Relaxed surfaces of Pd5AlP (P4/mmm)

Miller indices refer to the conventional cell with roughly a = 3.9 Å, c = 6.8 Å. A slab's termination, or an adsorbate's site, needn't be the most stable one. Unless it was free, the lattice is the bulk crystal's, which may come from another functional.

A (112) slab (4 Al, 4 P and 20 Pd atoms), relaxed in RPBE:
28
Lattice="5.5938 0 0 0 8.8542 0 0 0 21.1298" pbc="T T F"
Pd 1.409 2.924 7.176
Pd 4.185 2.924 7.176
P 2.797 0.907 7.334
Pd 0 5.284 7.368
Al 2.797 5.294 7.523
Pd 1.428 7.75 7.499
Pd 4.166 7.75 7.499
Pd 1.394 1.116 9.292
Pd 4.2 1.116 9.292
Al 0 3.552 9.436
P 0 7.993 9.419
Pd 2.797 3.515 9.529
Pd 1.399 5.976 9.685
Pd 4.195 5.976 9.685
Pd 1.398 8.217 11.445
Pd 4.196 8.217 11.445
Pd 0 1.825 11.601
Al 2.797 1.788 11.694
P 2.797 6.201 11.711
Pd 1.403 4.224 11.838
Pd 4.191 4.224 11.838
Al 0 0.046 13.607
Pd 1.369 6.443 13.631
Pd 4.225 6.443 13.631
Pd 2.797 0.056 13.762
P 0 4.433 13.796
Pd 1.388 2.415 13.954
Pd 4.206 2.415 13.954

A (112) slab with O added as an adsorbate (4 Al, 1 O, 4 P and 20 Pd atoms), relaxed in RPBE with the first 14 atoms held:
29
Lattice="5.5938 0 0 0 8.8542 0 0 0 21.1298" pbc="T T F"
Pd 1.409 2.924 5.926
Pd 4.185 2.924 5.926
P 2.797 0.907 6.084
Pd 0 5.284 6.118
Pd 1.428 7.75 6.249
Pd 4.166 7.75 6.249
Al 2.797 5.294 6.273
Pd 1.394 1.116 8.042
Pd 4.2 1.116 8.042
Al 0 3.552 8.186
P 0 7.993 8.169
Pd 2.797 3.515 8.279
Pd 1.399 5.976 8.435
Pd 4.195 5.976 8.435
Pd 1.378 8.208 10.222
Pd 4.19 8.227 10.218
Pd 5.588 1.804 10.387
P 2.797 6.223 10.436
Al 2.801 1.776 10.459
Pd 4.21 4.231 10.544
Pd 1.43 4.195 10.58
Pd 1.431 6.367 12.392
Pd 4.26 6.411 12.366
P 0.007 4.432 12.505
Al 5.46 8.779 12.469
Pd 2.863 0.058 12.559
Pd 4.12 2.547 12.703
Pd 1.317 2.496 12.763
O 1.043 0.544 13.639

A (112) slab with O added as an adsorbate (4 Al, 1 O, 4 P and 20 Pd atoms), relaxed in RPBE with the first 14 atoms held:
29
Lattice="5.5938 0 0 0 8.8542 0 0 0 21.1298" pbc="T T F"
Pd 1.409 2.924 5.926
Pd 4.185 2.924 5.926
P 2.797 0.907 6.084
Pd 0 5.284 6.118
Pd 1.428 7.75 6.249
Pd 4.166 7.75 6.249
Al 2.797 5.294 6.273
Pd 1.394 1.116 8.042
Pd 4.2 1.116 8.042
Al 0 3.552 8.186
P 0 7.993 8.169
Pd 2.797 3.515 8.279
Pd 1.399 5.976 8.435
Pd 4.195 5.976 8.435
Pd 1.302 8.224 10.237
Pd 4.121 8.207 10.206
Al 2.732 1.747 10.441
Pd 5.502 1.82 10.36
Pd 1.339 4.193 10.526
P 2.757 6.219 10.458
Pd 4.116 4.263 10.613
Pd 1.36 6.319 12.356
Pd 4.212 6.366 12.443
Al 0.131 0.167 12.485
P 5.555 4.363 12.508
Pd 2.694 8.853 12.574
Pd 1.364 2.438 12.687
Pd 4.129 2.445 12.712
O 4.534 8.246 13.538
